Relaxed structures from a DFT study of the gas-phase abstraction MoCl5 + SiH3 → MoCl4 + SiH3Cl

They can include metastable forms and fragments. Learned potentials proposed many of the starting structures.

The products' complex (5 Cl, 3 H, 1 Mo and 1 Si atoms, triplet), relaxed in ωB97X-D3(BJ):
10
pbc="F F F"
Mo -1.488 -0.735 -0.456
Cl -1.932 1.458 -0.414
Cl 0.219 -0.137 1.545
Cl -2.921 -1.272 -2.104
Cl -2.368 -2.043 1.131
Cl 0.383 -1.376 -1.525
Si 1.789 0.868 0.583
H 2.308 1.801 1.604
H 1.215 1.576 -0.574
H 2.795 -0.142 0.21
